Relaxed surfaces of IrLiGa2 (Fm-3m)

Miller indices refer to the conventional cell with roughly a = 6.0 Å. A slab's termination, or an adsorbate's site, needn't be the most stable one. Unless it was free, the lattice is the bulk crystal's, which may come from another functional.

A (111) slab (12 Ga, 6 Ir and 6 Li atoms), relaxed in RPBE:
24
Lattice="4.3428 0 0 0 7.5219 0 0 0 24.9576" pbc="T T F"
Li 0 2.54 7.22
Ga 2.171 1.162 8.127
Ga 0 5.127 8.078
Ir 2.171 3.74 8.957
Ir 0 0.051 9.072
Ga 2.171 6.25 9.638
Ga 0 2.553 9.84
Li 0 5.064 10.72
Li 2.171 1.221 10.766
Ga 2.171 3.772 11.557
Ga 0 7.516 11.634
Ir 0 2.507 12.479
Ir 2.171 6.268 12.479
Ga 0 5.021 13.324
Ga 2.171 1.243 13.401
Li 2.171 3.794 14.192
Li 0 7.472 14.237
Ga 0 2.461 15.117
Ga 2.171 6.287 15.319
Ir 0 4.964 15.886
Ir 2.171 1.275 16
Ga 2.171 3.852 16.83
Ga 0 7.409 16.879
Li 0 2.475 17.737

A (111) slab with C added as an adsorbate (1 C, 24 Ga, 12 Ir and 12 Li atoms), relaxed in RPBE with the first 26 atoms held:
49
Lattice="4.3428 7.5219 0 -4.3428 7.5219 0 0 0 24.9576" pbc="T T F"
Li 0 2.54 5.97
Li 0 10.062 5.97
Ga 0 5.127 6.828
Ga 0 12.649 6.828
Ga -2.171 8.684 6.877
Ga 2.171 8.684 6.877
Ir -2.171 11.262 7.707
Ir 2.171 11.262 7.707
Ir 0 0.051 7.822
Ir 0 7.573 7.822
Ga -2.171 6.25 8.388
Ga 2.171 6.25 8.388
Ga 0 2.553 8.59
Ga 0 10.075 8.59
Li 0 5.064 9.47
Li -2.171 8.743 9.516
Li 2.171 8.743 9.516
Li 0 12.586 9.47
Ga -2.171 3.772 10.307
Ga 2.171 3.772 10.307
Ga 0 7.516 10.384
Ga 0 15.038 10.384
Ir 0 2.507 11.229
Ir -2.171 6.268 11.229
Ir 2.171 6.268 11.229
Ir 0 10.029 11.229
Ga 0.006 5.013 12.072
Ga -2.179 8.774 12.099
Ga -0.002 12.54 12.082
Ga 2.175 8.776 12.186
Li -2.164 3.841 12.921
Li -0.079 7.48 12.999
Li -2.164 11.247 13.049
Li -4.278 7.489 13.051
Ga 2.162 6.285 13.83
Ga -0.006 2.46 13.906
Ga 0.035 9.984 13.889
Ga -2.186 6.337 14.213
Ir -0.011 4.979 14.654
Ir -0.007 12.493 14.673
Ir -2.125 8.856 14.823
Ir 2.181 8.813 14.873
Ga -2.173 3.839 15.548
Ga 0.275 7.299 15.674
Ga 2.151 4.167 15.795
Ga 3.971 7.228 15.77
C -2.189 9.733 16.448
Li 0.013 2.418 16.59
Li -0.037 9.995 16.571

A (111) slab with C added as an adsorbate (1 C, 24 Ga, 12 Ir and 12 Li atoms), relaxed in RPBE with the first 26 atoms held:
49
Lattice="4.3428 7.5219 0 -4.3428 7.5219 0 0 0 24.9576" pbc="T T F"
Li 0 2.54 5.97
Li 0 10.062 5.97
Ga 0 5.127 6.828
Ga 0 12.649 6.828
Ga -2.171 8.684 6.877
Ga 2.171 8.684 6.877
Ir -2.171 11.262 7.707
Ir 2.171 11.262 7.707
Ir 0 0.051 7.822
Ir 0 7.573 7.822
Ga -2.171 6.25 8.388
Ga 2.171 6.25 8.388
Ga 0 2.553 8.59
Ga 0 10.075 8.59
Li 0 5.064 9.47
Li -2.171 8.743 9.516
Li 2.171 8.743 9.516
Li 0 12.586 9.47
Ga -2.171 3.772 10.307
Ga 2.171 3.772 10.307
Ga 0 7.516 10.384
Ga 0 15.038 10.384
Ir 0 2.507 11.229
Ir -2.171 6.268 11.229
Ir 2.171 6.268 11.229
Ir 0 10.029 11.229
Ga 0.013 5.048 12.12
Ga 2.17 8.755 12.104
Ga -0.007 12.581 12.093
Ga -2.187 8.736 12.205
Li 2.167 11.273 12.908
Li 2.181 4.034 12.968
Li 0.286 7.364 13.319
Li 4.033 7.373 13.31
Ga 0.095 2.475 13.829
Ga -2.177 6.226 13.803
Ga -0.129 9.938 13.814
Ir 2.164 9.115 14.725
Ir 0.011 12.373 14.696
Ir 0.058 4.908 14.766
Ir -2.139 8.652 14.866
Ga 2.174 6.17 15.219
Ga -2.135 4.005 15.594
Ga -2.166 11.083 15.581
Ga -3.852 7.046 15.953
Ga -0.589 7.012 16.009
C 2.917 7.89 15.964
Li -0.105 2.089 16.448
Li 0.087 9.779 16.426

A (111) slab with C added as an adsorbate (1 C, 24 Ga, 12 Ir and 12 Li atoms), relaxed in RPBE with the first 26 atoms held:
49
Lattice="4.3428 7.5219 0 -4.3428 7.5219 0 0 0 24.9576" pbc="T T F"
Li 0 2.54 5.97
Li 0 10.062 5.97
Ga 0 5.127 6.828
Ga 0 12.649 6.828
Ga -2.171 8.684 6.877
Ga 2.171 8.684 6.877
Ir -2.171 11.262 7.707
Ir 2.171 11.262 7.707
Ir 0 0.051 7.822
Ir 0 7.573 7.822
Ga -2.171 6.25 8.388
Ga 2.171 6.25 8.388
Ga 0 2.553 8.59
Ga 0 10.075 8.59
Li 0 5.064 9.47
Li -2.171 8.743 9.516
Li 2.171 8.743 9.516
Li 0 12.586 9.47
Ga -2.171 3.772 10.307
Ga 2.171 3.772 10.307
Ga 0 7.516 10.384
Ga 0 15.038 10.384
Ir 0 2.507 11.229
Ir -2.171 6.268 11.229
Ir 2.171 6.268 11.229
Ir 0 10.029 11.229
Ga 0.002 5.01 12.05
Ga 0.001 12.587 12.064
Ga -2.183 8.745 12.198
Ga 2.183 8.745 12.208
Li -0.017 7.39 12.914
Li -2.085 11.309 12.904
Li 2.094 11.327 12.898
Li 0.008 15.026 13.231
Ga 0.001 2.663 13.767
Ga 0.013 9.8 13.906
Ga 2.181 6.259 14.032
Ga -2.186 6.259 14.087
Ir 0.001 5.046 14.64
Ir 0.007 12.274 14.624
Ir -2.397 8.741 14.933
Ir 2.444 8.719 14.963
C 0.033 1.048 15.326
Ga -2.156 3.787 15.533
Ga 2.164 3.811 15.536
Ga 0.018 7.488 15.543
Ga -0.092 14.19 16.21
Li 0.004 9.98 16.488
Li 0.011 2.753 16.59

A (111) slab (24 Ga, 12 Ir and 12 Li atoms), relaxed in RPBE with the first 26 atoms held:
48
Lattice="4.3428 7.5219 0 -4.3428 7.5219 0 0 0 24.9576" pbc="T T F"
Li 0 2.54 5.97
Li 0 10.062 5.97
Ga 0 5.127 6.828
Ga 0 12.649 6.828
Ga -2.171 8.684 6.877
Ga 2.171 8.684 6.877
Ir -2.171 11.262 7.707
Ir 2.171 11.262 7.707
Ir 0 0.051 7.822
Ir 0 7.573 7.822
Ga -2.171 6.25 8.388
Ga 2.171 6.25 8.388
Ga 0 2.553 8.59
Ga 0 10.075 8.59
Li 0 5.064 9.47
Li -2.171 8.743 9.516
Li 2.171 8.743 9.516
Li 0 12.586 9.47
Ga -2.171 3.772 10.307
Ga 2.171 3.772 10.307
Ga 0 7.516 10.384
Ga 0 15.038 10.384
Ir 0 2.507 11.229
Ir -2.171 6.268 11.229
Ir 2.171 6.268 11.229
Ir 0 10.029 11.229
Ga -0.001 5.023 12.055
Ga -2.17 8.767 12.137
Ga 2.171 8.767 12.13
Ga 0.001 12.543 12.054
Li -2.167 3.79 12.936
Li 2.172 3.799 12.932
Li 0.006 7.48 12.983
Li -0.001 14.998 12.972
Ga 0.002 2.464 13.866
Ga -0.002 9.992 13.862
Ga -2.169 6.297 14.047
Ga 2.174 6.301 14.069
Ir 0.002 4.971 14.626
Ir 0.004 12.494 14.629
Ir 2.167 8.813 14.739
Ir -2.166 8.805 14.752
Ga -2.168 3.865 15.591
Ga 2.176 3.858 15.581
Ga 0 7.409 15.644
Ga 0.013 14.939 15.632
Li 0.001 2.482 16.491
Li 0.002 10.002 16.488

A (111) slab with CH3 added as an adsorbate (1 C, 24 Ga, 3 H, 12 Ir and 12 Li atoms), relaxed in RPBE with the first 26 atoms held:
52
Lattice="4.3428 7.5219 0 -4.3428 7.5219 0 0 0 24.9576" pbc="T T F"
Li 0 2.54 5.97
Li 0 10.062 5.97
Ga 0 5.127 6.828
Ga 0 12.649 6.828
Ga -2.171 8.684 6.877
Ga 2.171 8.684 6.877
Ir -2.171 11.262 7.707
Ir 2.171 11.262 7.707
Ir 0 0.051 7.822
Ir 0 7.573 7.822
Ga -2.171 6.25 8.388
Ga 2.171 6.25 8.388
Ga 0 2.553 8.59
Ga 0 10.075 8.59
Li 0 5.064 9.47
Li -2.171 8.743 9.516
Li 2.171 8.743 9.516
Li 0 12.586 9.47
Ga -2.171 3.772 10.307
Ga 2.171 3.772 10.307
Ga 0 7.516 10.384
Ga 0 15.038 10.384
Ir 0 2.507 11.229
Ir -2.171 6.268 11.229
Ir 2.171 6.268 11.229
Ir 0 10.029 11.229
Ga 0 5.022 12.064
Ga -2.183 8.762 12.1
Ga 2.183 8.763 12.1
Ga 0 12.558 12.056
Li -2.168 3.798 12.924
Li 2.169 3.795 12.923
Li -0.003 7.484 12.968
Li 0.001 15.012 13.086
Ga 0.001 2.47 13.913
Ga 0.002 10.006 13.856
Ga -2.18 6.3 14.111
Ga 2.175 6.295 14.097
Ir -0.003 4.982 14.633
Ir -0.002 12.49 14.621
Ir -2.158 8.814 14.673
Ir 2.164 8.809 14.676
Ga -2.162 3.835 15.566
Ga 2.159 3.838 15.566
Ga 0.002 7.444 15.601
Ga -0.016 14.863 15.772
Li -0.003 10.017 16.473
Li -0.001 2.325 16.555
C 0 0.091 17.817
H -0.008 1.118 18.235
H -3.435 7.128 18.2
H 3.457 7.106 18.224

A (111) slab with CH3 added as an adsorbate (1 C, 24 Ga, 3 H, 12 Ir and 12 Li atoms), relaxed in RPBE with the first 26 atoms held:
52
Lattice="4.3428 7.5219 0 -4.3428 7.5219 0 0 0 24.9576" pbc="T T F"
Li 0 2.54 5.97
Li 0 10.062 5.97
Ga 0 5.127 6.828
Ga 0 12.649 6.828
Ga -2.171 8.684 6.877
Ga 2.171 8.684 6.877
Ir -2.171 11.262 7.707
Ir 2.171 11.262 7.707
Ir 0 0.051 7.822
Ir 0 7.573 7.822
Ga -2.171 6.25 8.388
Ga 2.171 6.25 8.388
Ga 0 2.553 8.59
Ga 0 10.075 8.59
Li 0 5.064 9.47
Li -2.171 8.743 9.516
Li 2.171 8.743 9.516
Li 0 12.586 9.47
Ga -2.171 3.772 10.307
Ga 2.171 3.772 10.307
Ga 0 7.516 10.384
Ga 0 15.038 10.384
Ir 0 2.507 11.229
Ir -2.171 6.268 11.229
Ir 2.171 6.268 11.229
Ir 0 10.029 11.229
Ga 0 5.037 12.058
Ga -2.16 8.763 12.098
Ga 2.16 8.763 12.098
Ga 0 12.542 12.062
Li -2.176 3.797 12.925
Li 2.176 3.797 12.925
Li 0 15.003 12.965
Li 0 7.491 13.086
Ga 0 2.488 13.852
Ga 0 9.988 13.925
Ga -2.166 6.296 14.102
Ga 2.166 6.296 14.102
Ir 0 4.969 14.627
Ir 0 12.503 14.632
Ir -2.186 8.809 14.671
Ir 2.186 8.809 14.671
Ga -2.187 3.833 15.566
Ga 2.187 3.833 15.566
Ga 0 14.966 15.598
Ga 0 7.328 15.776
Li 0 2.502 16.466
Li 0 9.826 16.588
C 0 7.761 17.808
H -0.907 8.297 18.132
H 0.907 8.297 18.132
H 0 6.794 18.329
